Relaxed structures from a DFT study of S substituting for Al at the coincidence interface of Al3Sc(111) with Ta-terminated WC-type TaN(0001)

They can include metastable forms and reference structures, such as a clean host or a free molecule. Learned potentials proposed many of the starting structures, and made any amorphous part.

A periodic cell (Al53N36SSc18Ta48), relaxed in r2SCAN with the first 36 atoms held:
156
Lattice="8.6688 5.0049 0 -8.6688 5.0049 0 -2.8896 1.6683 25.4146" pbc="T T T"
N -4.333 2.505 21.137
N -1.443 2.498 21.141
N -8.674 5.012 21.141
N -5.771 5.012 21.141
N -2.895 5.012 21.141
N 0.008 5.012 21.141
N 2.885 5.012 21.141
N -7.223 7.51 21.137
N -4.333 7.503 21.141
N -1.443 7.51 21.137
N 1.446 7.503 21.141
N -2.881 10.017 21.141
Ta -5.78 3.341 22.597
Ta -2.886 3.341 22.597
Ta -0.001 3.341 22.597
Ta -10.112 5.842 22.645
Ta -7.223 5.839 22.597
Ta -4.333 5.842 22.645
Ta -1.443 5.839 22.597
Ta 1.446 5.842 22.645
Ta 4.336 5.839 22.597
Ta -5.775 8.346 22.597
Ta -2.89 8.346 22.597
Ta 0.004 8.346 22.597
Al -1.443 2.571 24.921
Al -8.611 4.975 24.921
Al -5.834 4.975 24.921
Al -2.831 4.975 24.921
Al -0.055 4.975 24.921
Al 2.948 4.975 24.921
Al -4.333 7.576 24.921
Al 1.446 7.576 24.921
Al -2.945 9.98 24.921
Sc -4.333 2.505 25.113
Sc -7.223 7.51 25.113
Sc -1.443 7.51 25.113
Sc -7.222 4.171 1.949
Sc 4.338 4.174 1.949
Al -2.907 1.684 1.981
Al 0.02 1.681 1.983
Al -4.334 4.147 1.978
Sc -1.443 4.173 1.954
Al 1.446 4.15 1.983
Al -5.801 6.69 1.977
Al -2.867 6.689 1.977
Al -0.018 6.687 1.981
Al 2.91 6.685 1.981
Al -1.441 9.156 1.982
Sc -4.333 2.506 4.329
Sc 1.447 2.505 4.327
Al -5.789 5.002 4.341
Al -2.876 5.001 4.347
Al 5.78 5.011 4.346
Al -4.333 7.524 4.34
Sc -1.444 7.51 4.328
Al 1.444 7.509 4.345
Al -1.44 2.51 4.351
Al -8.661 5.004 4.351
Al -0.001 5.002 4.353
Al 2.899 5.005 4.351
Sc -1.44 0.838 6.722
Al -2.876 3.345 6.704
Al -0.001 3.342 6.709
Al 2.894 3.343 6.699
Al -7.223 5.84 6.699
Sc -4.341 5.849 6.673
Al -1.441 5.832 6.704
Sc 1.449 5.841 6.722
Al 4.339 5.85 6.706
Al -0.002 8.339 6.706
Al 2.885 8.342 6.701
Al -2.89 8.351 6.701
Al -4.351 4.184 8.981
Al -2.903 6.689 8.982
Al -2.855 1.681 9.093
Al 0.01 1.657 9.06
Sc -1.447 4.178 9.143
Al 1.464 4.177 9.061
Sc 4.349 4.19 9.082
Al -5.728 6.649 9.072
Al 0.011 6.646 9.092
Al 2.89 6.67 9.085
Al -1.436 9.186 9.087
Sc 1.442 9.162 9.083
Sc 1.482 2.485 11.331
Sc -4.267 2.608 11.343
Sc -1.498 7.403 11.343
Al -1.343 2.392 11.538
Al 0.152 4.978 11.539
Al -5.919 4.975 11.571
Al 2.95 5.037 11.574
Al 5.77 4.999 11.569
Al 1.45 7.525 11.568
Al -4.372 7.649 11.568
Al 0.006 9.949 11.574
S -2.814 4.963 12.007
Ta 1.452 5.846 13.841
Ta -4.352 5.854 13.825
Ta -1.444 10.841 13.841
Ta -5.774 3.335 13.912
Ta -2.874 3.338 13.926
Ta 0.014 3.334 13.906
Ta -7.238 5.846 13.914
Ta -1.434 5.831 13.926
Ta 4.338 5.85 13.906
Ta -2.881 8.346 13.912
Ta -0.003 8.34 13.905
Ta -5.787 8.358 13.913
N -4.328 2.507 15.373
N -1.441 2.498 15.363
N -5.777 5.014 15.351
N -2.893 5.011 15.359
N 0.01 5.01 15.363
N 2.89 5.015 15.36
N -7.226 7.513 15.373
N -4.337 7.508 15.35
N -1.442 7.506 15.372
N 1.445 7.507 15.358
N -2.885 10.016 15.359
N -0.004 10.011 15.359
Ta -5.776 3.341 16.799
Ta -2.887 3.34 16.805
Ta 0.001 3.34 16.802
Ta -10.112 5.841 16.796
Ta -7.223 5.843 16.801
Ta -4.335 5.844 16.79
Ta -1.442 5.843 16.805
Ta 1.448 5.844 16.796
Ta 4.338 5.843 16.801
Ta -5.778 8.346 16.8
Ta -2.888 8.343 16.799
Ta 0.002 8.344 16.8
N -5.775 5.01 18.249
N -2.891 5.01 18.25
N -4.333 7.508 18.249
N -4.333 2.506 18.253
N -1.443 2.503 18.252
N -8.669 5.009 18.251
N 0.005 5.01 18.252
N 2.89 5.01 18.251
N -7.223 7.511 18.252
N -1.443 7.511 18.253
N 1.448 7.509 18.25
N -2.886 10.013 18.25
Ta -5.778 3.34 19.702
Ta -2.888 3.34 19.703
Ta 0.002 3.34 19.703
Ta -10.112 5.842 19.707
Ta -7.222 5.842 19.702
Ta -4.333 5.843 19.706
Ta -1.443 5.842 19.703
Ta 1.447 5.843 19.707
Ta 4.336 5.842 19.702
Ta -5.777 8.345 19.702
Ta -2.888 8.344 19.702
Ta 0.002 8.345 19.702

A periodic cell (Al53N36SSc18Ta48), relaxed in r2SCAN with the first 36 atoms held:
156
Lattice="8.6688 5.0049 0 -8.6688 5.0049 0 -2.8896 1.6683 25.4146" pbc="T T T"
N -4.333 2.505 21.137
N -1.443 2.498 21.141
N -8.674 5.012 21.141
N -5.771 5.012 21.141
N -2.895 5.012 21.141
N 0.008 5.012 21.141
N 2.885 5.012 21.141
N -7.223 7.51 21.137
N -4.333 7.503 21.141
N -1.443 7.51 21.137
N 1.446 7.503 21.141
N -2.881 10.017 21.141
Ta -5.78 3.341 22.597
Ta -2.886 3.341 22.597
Ta -0.001 3.341 22.597
Ta -10.112 5.842 22.645
Ta -7.223 5.839 22.597
Ta -4.333 5.842 22.645
Ta -1.443 5.839 22.597
Ta 1.446 5.842 22.645
Ta 4.336 5.839 22.597
Ta -5.775 8.346 22.597
Ta -2.89 8.346 22.597
Ta 0.004 8.346 22.597
Al -1.443 2.571 24.921
Al -8.611 4.975 24.921
Al -5.834 4.975 24.921
Al -2.831 4.975 24.921
Al -0.055 4.975 24.921
Al 2.948 4.975 24.921
Al -4.333 7.576 24.921
Al 1.446 7.576 24.921
Al -2.945 9.98 24.921
Sc -4.333 2.505 25.113
Sc -7.223 7.51 25.113
Sc -1.443 7.51 25.113
Al -2.922 1.696 1.982
Al 0.007 1.693 1.981
Sc -7.239 4.18 1.952
Al -4.349 4.167 1.992
Sc -1.46 4.184 1.954
Al 1.43 4.159 1.982
Sc 4.323 4.186 1.951
Al -5.81 6.696 1.985
Al -2.89 6.694 1.991
Al -0.036 6.695 1.983
Al 2.899 6.702 1.978
Al -1.461 9.158 1.98
Sc -4.358 2.528 4.337
Sc 1.414 2.525 4.328
Al 2.872 5.031 4.341
Sc -1.474 7.522 4.337
Al -0.028 10.019 4.342
Al -1.477 2.538 4.354
Al -5.798 5.03 4.356
Al -2.925 5.032 4.375
Al -0.041 5.023 4.354
Al 5.741 5.013 4.358
Al -4.361 7.519 4.355
Al 1.423 7.544 4.358
Al 2.849 3.423 6.625
Al -7.316 5.841 6.622
Al -5.803 3.376 6.725
Al -2.918 3.369 6.707
Al -0.033 3.359 6.713
Sc 7.192 5.85 6.705
Al -1.482 5.856 6.707
Sc 1.425 5.872 6.704
Al 4.31 5.867 6.722
Al -2.931 8.352 6.726
Al -0.029 8.359 6.721
Sc -4.436 5.904 6.84
Al -0.16 1.682 9.061
Al -4.293 4.123 9.099
Sc 4.242 4.06 9.093
Sc -1.466 4.187 9.097
Sc -7.17 4.313 9.091
Al 1.361 4.305 9.058
Al 5.741 6.642 9.06
S -5.737 6.658 9.102
Al -2.82 6.666 9.098
Al 0.014 6.728 9.06
Al 2.858 6.684 9.073
Al -1.467 9.205 9.073
Sc 1.523 2.461 11.216
Sc -1.431 7.514 11.358
Sc 4.339 7.498 11.359
Al -1.421 2.536 11.578
Al -8.627 4.993 11.568
Al -2.86 4.992 11.578
Al -0.014 4.974 11.578
Al 2.925 4.981 11.568
Al 5.764 4.99 11.563
Al 1.454 7.534 11.561
Al -5.781 4.912 11.65
Al -4.251 7.56 11.652
Ta -10.101 5.837 13.828
Ta -4.319 5.834 13.835
Ta 1.456 5.836 13.828
Ta -2.877 3.333 13.911
Ta 0.021 3.328 13.893
Ta -7.21 5.843 13.91
Ta -1.432 5.837 13.911
Ta 4.346 5.828 13.91
Ta -5.772 8.335 13.91
Ta -2.868 8.346 13.925
Ta 0.02 8.344 13.909
Ta 2.901 8.327 13.925
N -4.323 2.497 15.376
N -1.432 2.498 15.353
N -8.659 5.008 15.357
N -5.766 5.004 15.359
N -2.883 5.005 15.36
N 0.014 5.003 15.353
N 2.896 5.001 15.358
N -7.212 7.504 15.373
N -4.324 7.503 15.359
N -1.431 7.506 15.376
N 1.453 7.497 15.363
N -2.873 10.014 15.363
Ta -5.77 3.335 16.803
Ta -2.881 3.336 16.799
Ta 0.009 3.336 16.796
Ta -10.104 5.84 16.791
Ta -7.215 5.839 16.799
Ta -4.326 5.838 16.793
Ta -1.436 5.839 16.799
Ta 1.453 5.837 16.791
Ta 4.343 5.838 16.8
Ta -5.771 8.341 16.799
Ta -2.88 8.341 16.802
Ta 0.009 8.341 16.8
N -1.438 2.501 18.249
N 0.009 5.006 18.249
N -4.328 2.503 18.253
N -8.664 5.007 18.25
N -5.77 5.007 18.251
N -2.885 5.007 18.25
N 2.894 5.007 18.25
N -7.218 7.508 18.251
N -4.328 7.505 18.251
N -1.438 7.508 18.253
N 1.451 7.504 18.251
N -2.88 10.013 18.251
Ta -5.775 3.338 19.702
Ta -2.885 3.338 19.701
Ta 0.004 3.338 19.701
Ta -10.109 5.841 19.706
Ta -7.22 5.841 19.701
Ta -4.33 5.841 19.706
Ta -1.441 5.841 19.701
Ta 1.449 5.841 19.706
Ta 4.339 5.841 19.702
Ta -5.775 8.343 19.702
Ta -2.885 8.343 19.702
Ta 0.004 8.343 19.702

A slab (Al53N36SSc18Ta48), relaxed in r2SCAN with the first 36 atoms held:
156
Lattice="8.6688 5.0049 0 -8.6688 5.0049 0 0 0 36.1" pbc="T T F"
N -0.005 0.007 13.74
N -4.333 2.506 13.737
N -1.443 2.498 13.74
N 1.446 2.506 13.737
N -5.771 5.012 13.74
N -2.895 5.012 13.74
N 0.008 5.012 13.74
N 2.885 5.012 13.74
N 5.788 5.012 13.74
N -4.333 7.503 13.74
N -1.443 7.511 13.737
N 1.446 7.503 13.74
Ta -1.443 0.837 15.244
Ta 1.446 0.835 15.197
Ta -5.78 3.341 15.197
Ta -2.886 3.341 15.197
Ta -0.001 3.341 15.197
Ta 2.894 3.341 15.197
Ta 5.779 3.341 15.197
Ta -4.333 5.842 15.244
Ta -1.443 5.84 15.197
Ta 1.447 5.842 15.244
Ta 4.336 5.84 15.197
Ta 0.004 8.346 15.197
Al -1.443 2.571 17.52
Al 4.336 2.571 17.52
Al -8.611 4.976 17.52
Al -5.834 4.976 17.52
Al -2.831 4.976 17.52
Al -0.055 4.976 17.52
Al 2.948 4.976 17.52
Al 5.724 4.976 17.52
Al 1.446 7.576 17.52
Sc -4.333 2.506 17.713
Sc 1.446 2.506 17.713
Sc -1.443 7.511 17.713
Ta -1.444 0.838 6.499
Ta 1.446 0.838 6.499
Ta -5.778 3.34 6.499
Ta -2.888 3.34 6.499
Ta 0.001 3.34 6.499
Ta 2.891 3.34 6.499
Ta 5.78 3.34 6.499
Ta -4.333 5.843 6.499
Ta -1.444 5.843 6.499
Ta 1.446 5.843 6.499
Ta 4.336 5.843 6.499
Ta 0.001 8.345 6.499
N 0.001 0.004 7.973
N -4.333 2.506 7.973
N -1.443 2.506 7.973
N 1.446 2.506 7.973
N 4.336 2.506 7.973
N -5.778 5.009 7.973
N -2.888 5.009 7.973
N 0.001 5.009 7.973
N 2.891 5.009 7.973
N 5.781 5.009 7.973
N -1.443 7.511 7.973
N 1.446 7.511 7.973
Ta -1.443 0.838 9.396
Ta 1.446 0.838 9.396
Ta -5.778 3.34 9.396
Ta -2.888 3.34 9.396
Ta 0.001 3.34 9.396
Ta 2.891 3.34 9.396
Ta 5.781 3.34 9.396
Ta -4.333 5.843 9.396
Ta -1.443 5.843 9.396
Ta 1.446 5.843 9.396
Ta 4.336 5.843 9.396
Ta 0.001 8.345 9.396
N 0.001 0.004 10.851
N -4.333 2.506 10.851
N -1.443 2.505 10.851
N 1.446 2.506 10.851
N 4.336 2.505 10.851
N -5.777 5.009 10.851
N -2.889 5.009 10.852
N 0.002 5.009 10.851
N 2.89 5.009 10.852
N 5.782 5.009 10.851
N -1.443 7.511 10.851
N 1.446 7.51 10.851
Ta -1.443 0.838 12.307
Ta 1.446 0.838 12.301
Ta -5.778 3.34 12.302
Ta -2.888 3.34 12.302
Ta 0.002 3.34 12.302
Ta 2.891 3.34 12.302
Ta 5.781 3.34 12.302
Ta -4.333 5.843 12.307
Ta -1.443 5.843 12.302
Ta 1.446 5.843 12.307
Ta 4.336 5.843 12.301
Ta 0.001 8.345 12.301
Sc -1.444 0.838 19.961
Al -5.797 3.352 20.002
Al -2.874 3.352 20.003
Al -0.021 3.354 20
Al 2.91 3.354 19.999
Al 5.763 3.352 20.003
Al -7.224 5.819 19.999
Sc -4.334 5.844 19.966
Al -1.446 5.823 20.002
Sc 1.446 5.844 19.96
Al 4.335 5.822 20
Al 0.017 8.357 20.001
Sc 4.334 4.179 22.35
Al -2.894 1.677 22.367
Al -0.009 1.672 22.368
Al 2.895 1.671 22.372
Sc -7.227 4.176 22.35
Al -4.339 4.188 22.375
Sc -1.453 4.181 22.351
Al 1.443 4.186 22.367
Al 7.218 4.177 22.365
Al -2.901 6.678 22.377
Al -0.005 6.681 22.367
Al 2.887 6.685 22.365
Al 0.003 0.003 24.735
Sc -4.34 2.511 24.743
Al -1.454 2.512 24.719
Sc 1.436 2.515 24.721
Al 4.331 2.503 24.731
Al -5.775 5.021 24.731
Al -0.008 5.018 24.72
Al 2.897 5.011 24.737
Al 5.769 5.009 24.733
Sc -1.448 7.52 24.744
Al 1.441 7.525 24.735
Al -2.902 5.02 24.759
Sc -1.458 0.845 27.052
Al 1.405 0.848 27.076
Al -5.75 3.341 27.14
Al -2.898 3.344 27.112
Al 0.023 3.332 27.089
Al 2.867 3.378 27.079
Al -1.448 5.859 27.113
Sc 1.436 5.86 27.055
Al -2.87 8.331 27.14
Sc -4.385 5.878 27.184
Al 4.337 5.884 27.182
Al -0.026 8.333 27.179
Sc 4.324 4.009 29.449
Sc -1.331 4.118 29.39
Sc -7.078 4.278 29.449
Al -0.014 1.661 29.549
Al -4.147 3.994 29.56
Al 1.454 4.204 29.552
Al -2.631 6.616 29.564
Al 5.82 6.569 29.641
Al 0.121 6.706 29.639
Al 2.976 6.669 29.632
Al -1.387 9.123 29.63
S -5.026 6.251 29.857

A slab (Al53N36SSc18Ta48), relaxed in r2SCAN with the first 36 atoms held:
156
Lattice="8.6688 5.0049 0 -8.6688 5.0049 0 0 0 36.1" pbc="T T F"
N -0.005 0.007 13.74
N -4.333 2.506 13.737
N -1.443 2.498 13.74
N 1.446 2.506 13.737
N -5.771 5.012 13.74
N -2.895 5.012 13.74
N 0.008 5.012 13.74
N 2.885 5.012 13.74
N 5.788 5.012 13.74
N -4.333 7.503 13.74
N -1.443 7.511 13.737
N 1.446 7.503 13.74
Ta -1.443 0.837 15.244
Ta 1.446 0.835 15.197
Ta -5.78 3.341 15.197
Ta -2.886 3.341 15.197
Ta -0.001 3.341 15.197
Ta 2.894 3.341 15.197
Ta 5.779 3.341 15.197
Ta -4.333 5.842 15.244
Ta -1.443 5.84 15.197
Ta 1.447 5.842 15.244
Ta 4.336 5.84 15.197
Ta 0.004 8.346 15.197
Al -1.443 2.571 17.52
Al 4.336 2.571 17.52
Al -8.611 4.976 17.52
Al -5.834 4.976 17.52
Al -2.831 4.976 17.52
Al -0.055 4.976 17.52
Al 2.948 4.976 17.52
Al 5.724 4.976 17.52
Al 1.446 7.576 17.52
Sc -4.333 2.506 17.713
Sc 1.446 2.506 17.713
Sc -1.443 7.511 17.713
Ta -1.444 0.838 6.499
Ta 1.446 0.838 6.499
Ta -5.778 3.34 6.499
Ta -2.888 3.34 6.499
Ta 0.001 3.34 6.499
Ta 2.891 3.34 6.499
Ta 5.78 3.34 6.499
Ta -4.333 5.843 6.499
Ta -1.444 5.843 6.499
Ta 1.446 5.843 6.499
Ta 4.336 5.843 6.499
Ta 0.001 8.345 6.499
N 0.001 0.004 7.973
N -4.333 2.506 7.973
N -1.443 2.506 7.973
N 1.446 2.506 7.973
N 4.336 2.506 7.973
N -5.778 5.009 7.973
N -2.888 5.009 7.973
N 0.001 5.009 7.973
N 2.891 5.009 7.973
N 5.781 5.009 7.973
N -1.443 7.511 7.973
N 1.446 7.511 7.973
Ta -1.443 0.838 9.397
Ta 1.446 0.838 9.396
Ta -5.778 3.34 9.396
Ta -2.888 3.34 9.396
Ta 0.001 3.34 9.396
Ta 2.891 3.34 9.396
Ta 5.781 3.34 9.396
Ta -4.333 5.843 9.397
Ta -1.443 5.843 9.396
Ta 1.446 5.843 9.397
Ta 4.336 5.843 9.396
Ta 0.001 8.345 9.396
N 0.001 0.004 10.852
N -4.333 2.506 10.851
N -1.443 2.505 10.851
N 1.446 2.506 10.851
N 4.336 2.505 10.851
N -5.777 5.009 10.851
N -2.889 5.009 10.852
N 0.002 5.009 10.852
N 2.89 5.009 10.852
N 5.782 5.009 10.851
N -1.443 7.511 10.851
N 1.446 7.51 10.851
Ta -1.443 0.838 12.307
Ta 1.446 0.838 12.302
Ta -5.778 3.34 12.302
Ta -2.888 3.34 12.302
Ta 0.001 3.34 12.302
Ta 2.891 3.34 12.302
Ta 5.781 3.34 12.302
Ta -4.333 5.843 12.307
Ta -1.443 5.843 12.302
Ta 1.446 5.843 12.307
Ta 4.336 5.843 12.301
Ta 0.001 8.345 12.301
Sc -1.443 0.836 19.961
Al -0.014 3.349 20.006
Al 5.762 3.349 20.003
Al -5.794 3.353 20.004
Al -2.869 3.353 19.996
Al 2.903 3.35 20.009
Al -7.224 5.825 20.007
Sc -4.337 5.845 19.958
Al -1.443 5.819 19.996
Sc 1.448 5.843 19.961
Al 4.334 5.814 19.994
Al 0.024 8.361 19.995
Sc -1.453 4.181 22.331
Al -2.879 1.669 22.367
Al 0.01 1.68 22.379
Al 2.88 1.68 22.397
Sc -7.222 4.172 22.357
Al -4.343 4.186 22.359
Al 1.444 4.163 22.378
Sc 4.338 4.177 22.356
Al 7.23 4.194 22.373
Al -2.904 6.681 22.361
Al 0.01 6.67 22.366
Al 2.878 6.665 22.373
Al 0.022 0.018 24.748
Al -1.478 2.511 24.673
Al -5.77 5.011 24.726
Al -2.895 5.014 24.693
Al -0.018 5.038 24.673
Al 2.892 4.987 24.749
Al 5.797 5.012 24.747
Al -4.329 7.508 24.728
Sc -1.433 7.534 24.715
Sc 4.324 7.495 24.715
Al 1.453 7.5 24.752
Sc 1.404 2.532 24.885
Sc -4.272 5.812 27.043
Sc -1.303 0.966 27.088
Al -2.964 3.306 27.058
Sc 1.407 5.664 27.087
Al 4.376 5.834 27.141
Al -1.443 5.932 27.055
Al 2.951 8.244 27.148
Al 0.034 8.319 27.143
Al 3.055 3.268 27.209
Al -7.077 5.746 27.206
Al -2.765 8.351 27.15
S 0.438 3.097 27.406
Sc -1.24 4.066 29.139
Al -2.803 1.671 29.535
Al -4.218 4.088 29.549
Sc 4.46 4.144 29.464
Al 0.053 6.615 29.531
Sc 1.543 9.103 29.462
Al -5.627 6.6 29.626
Al -2.749 6.635 29.556
Al 3.002 6.628 29.6
Al -1.339 9.123 29.602
Al 0.171 1.577 29.773
Al 1.622 4.091 29.769
